Relaxed structures: Cs2Li2ZrSe4

One point defect at a time was put into Cs2Li2ZrSe4: Li vacancy (site 2 of 2); Cs vacancy. The perfect cell has 36 atoms. Its lattice was held, and the atoms relaxed.

A neutral Li vacancy (site 2 of 2) in Cs2Li2ZrSe4 (C222), 36-atom cell, relaxed in r2SCAN:
{"group": "C2", "cell": {"a": 14.248, "b": 14.331, "c": 12.764, "beta": 116.61}, "sites": [["Cs", "4c", 0.1106, 0.0044, 0.1799], ["Cs", "4c", 0.1111, 0.4944, 0.9311], ["Cs", "4c", 0.1162, 0.4995, 0.4328], ["Cs", "4c", 0.1165, 0.0017, 0.6832], ["Li", "2b", 0, 0.2509, 0.5], ["Li", "4c", 0.0049, 0.75, 0.7518], ["Li", "4c", 0.2451, 0.752, 0.6225], ["Li", "4c", 0.246, 0.7479, 0.1228], ["Se", "4c", 0.1294, 0.8481, 0.4304], ["Se", "4c", 0.1296, 0.654, 0.199], ["Se", "4c", 0.1359, 0.3475, 0.685], ["Se", "4c", 0.1362, 0.1548, 0.4517], ["Se", "4c", 0.1378, 0.6512, 0.7047], ["Se", "4c", 0.1384, 0.8471, 0.9329], ["Se", "4c", 0.1397, 0.3502, 0.1942], ["Se", "4c", 0.1403, 0.1469, 0.9452], ["Zr", "4c", 0.2422, 0.2486, 0.1212], ["Zr", "4c", 0.2469, 0.7513, 0.3732]]}

A neutral Li vacancy (site 2 of 2) in Cs2Li2ZrSe4 (C222), 36-atom cell, relaxed in PBEsol:
{"group": "C2", "cell": {"a": 14.061, "b": 14.01, "c": 12.599, "beta": 116.61}, "sites": [["Cs", "4c", 0.1109, 0.0046, 0.1801], ["Cs", "4c", 0.1116, 0.4943, 0.9316], ["Cs", "4c", 0.1164, 0.4991, 0.4325], ["Cs", "4c", 0.1171, 0.0019, 0.6835], ["Li", "2b", 0, 0.2511, 0.5], ["Li", "4c", 0.0047, 0.7501, 0.752], ["Li", "4c", 0.2443, 0.7518, 0.6222], ["Li", "4c", 0.2458, 0.7481, 0.1227], ["Se", "4c", 0.1284, 0.8502, 0.4306], ["Se", "4c", 0.1289, 0.6518, 0.1977], ["Se", "4c", 0.1352, 0.3496, 0.6856], ["Se", "4c", 0.1354, 0.1531, 0.4502], ["Se", "4c", 0.1365, 0.6488, 0.7037], ["Se", "4c", 0.1376, 0.8496, 0.9332], ["Se", "4c", 0.1387, 0.3515, 0.1945], ["Se", "4c", 0.1391, 0.1452, 0.9438], ["Zr", "4c", 0.2425, 0.2485, 0.1212], ["Zr", "4c", 0.2469, 0.7514, 0.3732]]}

A neutral Cs vacancy in Cs2Li2ZrSe4 (C222), 36-atom cell, relaxed in r2SCAN:
35
Lattice="3.1911 7.1655 -6.3692 3.1911 -7.1655 -6.3692 -12.7642 0 0" pbc="T T T"
Li -0.038 0.027 -12.682
Se -4.701 -1.395 -11.254
Se 4.632 1.304 -11.253
Se 1.649 -1.433 -11.247
Se -1.718 1.41 -11.238
Li 3.14 -0.03 -9.56
Li -3.26 0.053 -9.551
Cs -7.725 3.484 -8.269
Cs -1.871 3.688 -8.265
Cs 1.732 -3.652 -7.968
Cs -4.917 -3.516 -7.978
Se -1.689 -1.366 -7.874
Se -8.058 -1.342 -7.9
Se 1.755 1.417 -7.859
Se -4.722 1.347 -7.794
Zr -9.537 0.007 -6.37
Zr -3.148 0.022 -6.356
Li 0.03 0.046 -6.426
Zr -0.043 7.101 -6.375
Li 3.172 7.15 -6.374
Zr -6.422 -7.124 -6.349
Li -6.36 -0.063 -6.265
Se 1.675 -1.34 -4.911
Se -8.057 1.393 -4.87
Se -1.656 1.443 -4.9
Se -4.589 -1.364 -4.84
Cs 1.611 3.571 -4.71
Cs -1.576 -3.584 -4.631
Cs -4.805 3.593 -4.597
Li -9.506 -0.064 -3.191
Li -3.127 0.038 -3.181
Se -11.094 1.317 -1.575
Se -1.719 -1.417 -1.5
Se -4.69 1.378 -1.472
Se -8.079 -1.35 -1.406

A neutral Cs vacancy in Cs2Li2ZrSe4 (C222), 36-atom cell, relaxed in PBEsol:
35
Lattice="3.1496 7.0049 -6.2857 3.1496 -7.0049 -6.2857 -12.5986 0 0" pbc="T T T"
Li -0.034 0.026 -12.515
Se -4.647 -1.394 -11.099
Se 1.617 -1.436 -11.089
Se 4.582 1.297 -11.093
Se -1.682 1.407 -11.08
Li -3.216 0.049 -9.426
Li 3.091 -0.031 -9.434
Cs -7.638 3.409 -8.148
Cs -1.837 3.603 -8.141
Cs 1.702 -3.57 -7.863
Cs -4.847 -3.436 -7.876
Se -1.658 -1.36 -7.786
Se -7.946 -1.337 -7.806
Se 1.721 1.422 -7.767
Se -4.68 1.34 -7.702
Zr -6.336 -6.963 -6.266
Zr -9.416 0.012 -6.286
Zr -3.109 0.023 -6.274
Li 0.027 0.051 -6.343
Zr -0.04 6.934 -6.292
Li 3.132 6.989 -6.293
Li -6.279 -0.066 -6.181
Se -4.536 -1.364 -4.764
Se 1.637 -1.33 -4.836
Se -7.943 1.395 -4.795
Se -1.625 1.446 -4.831
Cs -1.553 -3.505 -4.581
Cs 1.592 3.494 -4.643
Cs -4.744 3.51 -4.544
Li -9.384 -0.062 -3.15
Li -3.077 0.04 -3.14
Se -10.958 1.316 -1.567
Se -1.68 -1.418 -1.49
Se -4.636 1.369 -1.466
Se -7.963 -1.351 -1.398
